Relaxed crystal structures

BaSiB2O6 (P21/c), relaxed in r2SCAN:
{"group": "P2_1/n", "cell": {"a": 5.09, "b": 12.603, "c": 7.289, "beta": 102.32}, "sites": [["Ba", "4e", 0.9832, 0.3604, 0.1805], ["Si", "4e", 0.906, 0.0795, 0.2174], ["B", "4e", 0.4085, 0.1651, 0.2256], ["B", "4e", 0.0549, 0.1436, 0.9076], ["O", "4e", 0.1795, 0.1409, 0.3278], ["O", "4e", 0.8425, 0.1394, 1.0145], ["O", "4e", 0.3175, 0.1475, 1.0263], ["O", "4e", 0.6379, 0.0903, 0.3071], ["O", "4e", 0.4995, 0.2731, 0.2647], ["O", "4e", 0.9726, 0.9546, 0.2165]]}

BaSiB2O6 (P21/c), relaxed in r2SCAN:
{"group": "P2_1/n", "cell": {"a": 4.964, "b": 12.053, "c": 8.336, "beta": 114.29}, "sites": [["Ba", "4e", 0.8901, 0.3849, 0.1603], ["B", "4e", 1.0539, 0.0833, 0.2376], ["B", "4e", 0.5803, 0.1455, 0.2723], ["Si", "4e", 0.1247, 0.1385, 0.9543], ["O", "4e", 0.3838, 0.0915, 0.3461], ["O", "4e", 0.9655, 0.1622, 0.0863], ["O", "4e", 0.4645, 0.1215, 0.0838], ["O", "4e", 0.8905, 0.1042, 0.3482], ["O", "4e", 0.5735, 0.266, 0.3073], ["O", "4e", 1.0075, 0.9659, 0.1766]]}

Ba3Si2B6O16 (P-1), relaxed in r2SCAN:
{"group": "P-1", "cell": {"a": 4.973, "b": 8.584, "c": 7.761, "alpha": 75.98, "beta": 83.99, "gamma": 76.92}, "sites": [["Ba", "1d", 0.5, 0, 0], ["Ba", "2i", 0.3875, 0.2686, 0.4156], ["Si", "2i", 0.7439, 0.5772, 0.153], ["B", "2i", 0.158, 0.7081, 0.2343], ["B", "2i", 1.0677, 0.7478, 0.9066], ["B", "2i", 0.1137, -0.0257, 0.3198], ["O", "2i", 0.001, 0.575, 0.2712], ["O", "2i", 0.787, 0.7, -0.0428], ["O", "2i", 0.1379, 0.8027, 0.0539], ["O", "2i", 0.4601, 0.6371, 0.2681], ["O", "2i", 0.0405, 0.8201, 0.3553], ["O", "2i", 1.0763, 0.8839, 0.7496], ["O", "2i", 0.736, 0.3944, 0.1373], ["O", "2i", 0.3703, -0.0159, 0.3442]]}

BaBeSi2O6 (P21/c), relaxed in r2SCAN:
{"group": "P2_1/n", "cell": {"a": 5.409, "b": 12.749, "c": 8.545, "beta": 118.56}, "sites": [["Ba", "4e", 0.9473, 0.3708, 0.166], ["Be", "4e", 1.0907, 0.0857, 0.2357], ["Si", "4e", 0.6259, 0.1494, 0.2772], ["Si", "4e", 0.1322, 0.1323, 0.9396], ["O", "4e", -0.0435, 0.1256, 0.36], ["O", "4e", 1.004, 0.1681, 0.0666], ["O", "4e", 0.4737, 0.12, 0.0627], ["O", "4e", 0.4539, 0.0885, 0.3606], ["O", "4e", 0.5851, 0.2767, 0.2896], ["O", "4e", 1.0184, 0.9661, 0.1828]]}

Ba3Si4B4O17 (P-1), relaxed in r2SCAN:
{"group": "P-1", "cell": {"a": 5.077, "b": 8.663, "c": 8.316, "alpha": 74.78, "beta": 87.69, "gamma": 77.77}, "sites": [["Ba", "1d", 0.5, 0, 0], ["Ba", "2i", 0.4224, 0.2618, 0.4103], ["Si", "2i", 0.7907, 0.544, 0.1773], ["Si", "2i", 0.963, 0.9599, 0.3232], ["B", "2i", 0.2259, 0.6711, 0.2372], ["B", "2i", 0.0381, 0.7427, 0.9333], ["O", "2i", 0.0587, 0.544, 0.2808], ["O", "2i", 0.7979, 0.6731, 0.9968], ["O", "2i", 0.1898, 0.7637, 0.0661], ["O", "2i", 0.517, 0.5881, 0.2806], ["O", "2i", 0.1581, 0.7794, 0.3507], ["O", "2i", 0.0732, 0.0949, 0.1786], ["O", "2i", 0.7973, 0.3573, 0.1694], ["O", "2i", 0.649, 0.9658, 0.3089], ["O", "1b", 0, 0, 0.5]]}

Ba3Si4B4O17 (P1), relaxed in r2SCAN:
{"group": "P1", "cell": {"a": 5.091, "b": 8.181, "c": 8.66, "alpha": 75.29, "beta": 78.28, "gamma": 88.37}, "sites": [["Ba", "1a", 0, 0, 0], ["Ba", "1a", 0.0505, 0.581, 0.7535], ["Ba", "1a", 0.8641, 0.3903, 0.2853], ["Si", "1a", 0.2453, 0.137, 0.5561], ["Si", "1a", 0.456, 0.3061, 0.9792], ["Si", "1a", 0.5083, 0.654, 0.0581], ["Si", "1a", 0.6747, 0.7849, 0.4635], ["B", "1a", 0.2325, 0.7222, 0.3407], ["B", "1a", 0.4266, 0.0303, 0.2683], ["B", "1a", 0.4914, 0.8901, 0.7542], ["B", "1a", 0.6767, 0.1974, 0.6916], ["O", "1a", 0.14, 0.3241, 0.9925], ["O", "1a", 0.2529, 0.9506, 0.6805], ["O", "1a", 0.2657, 0.1382, 0.3661], ["O", "1a", 0.2666, 0.8957, 0.2509], ["O", "1a", 0.2901, 0.6075, 0.2301], ["O", "1a", 0.3756, 0.7658, 0.9103], ["O", "1a", 0.4094, 0.6767, 0.4626], ["O", "1a", 0.505, 0.2434, 0.568], ["O", "1a", 0.5352, 0.1385, 0.1046], ["O", "1a", 0.5792, 0.468, 0.0204], ["O", "1a", 0.626, 0.0253, 0.7884], ["O", "1a", 0.6307, 0.3164, 0.7971], ["O", "1a", 0.6655, 0.7964, 0.6504], ["O", "1a", 0.666, 0.9681, 0.3374], ["O", "1a", 0.7927, 0.7113, 0.0738], ["O", "1a", 0.9467, 0.6781, 0.4289], ["O", "1a", 0.9668, 0.2315, 0.6052]]}

Ba3Si4B4O17 (C2/c), relaxed in r2SCAN:
{"group": "C2/c", "cell": {"a": 17.131, "b": 5.055, "c": 16.587, "beta": 105.69}, "sites": [["Ba", "4b", 0, 0.5, 0], ["Ba", "8f", 0.8699, 0.5194, 0.2007], ["Si", "8f", 0.2258, 0.549, 0.0864], ["Si", "8f", 0.0159, 0.9989, 0.1641], ["B", "8f", 0.1626, 0.0453, 0.1187], ["B", "8f", 0.1284, 0.873, 0.966], ["O", "8f", 0.2148, 0.8023, 0.1446], ["O", "8f", 0.16, 0.5996, 0.9961], ["O", "8f", 0.1138, 0.0272, 0.0334], ["O", "8f", 0.2168, 0.2756, 0.1334], ["O", "8f", 0.1097, 0.0871, 0.1752], ["O", "8f", 0.9514, 0.1695, 0.094], ["O", "8f", 0.3191, 0.5188, 0.0821], ["O", "8f", 0.0049, 0.6874, 0.1581], ["O", "4e", 0, 0.1231, 0.25]]}

Ba3Si4B4O17 (P-1), relaxed in r2SCAN:
{"group": "P-1", "cell": {"a": 5.021, "b": 8.589, "c": 8.43, "alpha": 74.83, "beta": 85.35, "gamma": 79.07}, "sites": [["Ba", "1d", 0.5, 0, 0], ["Ba", "2i", 0.39, 0.2679, 0.4321], ["Si", "2i", 0.7853, 0.5467, 0.1763], ["Si", "2i", 0.131, 0.9676, 0.3264], ["B", "2i", 0.2229, 0.6657, 0.2415], ["B", "2i", 0.0748, 0.7425, 0.9391], ["O", "2i", 0.056, 0.5352, 0.2788], ["O", "2i", 0.8148, 0.6832, 1.003], ["O", "2i", 0.2278, 0.7502, 0.0726], ["O", "2i", 0.515, 0.594, 0.291], ["O", "2i", 0.1088, 0.7754, 0.3505], ["O", "2i", 0.98, 0.0868, 0.1659], ["O", "2i", 0.7712, 0.3629, 0.1639], ["O", "2i", 0.4403, 0.9907, 0.32], ["O", "1b", 0, 0, 0.5]]}
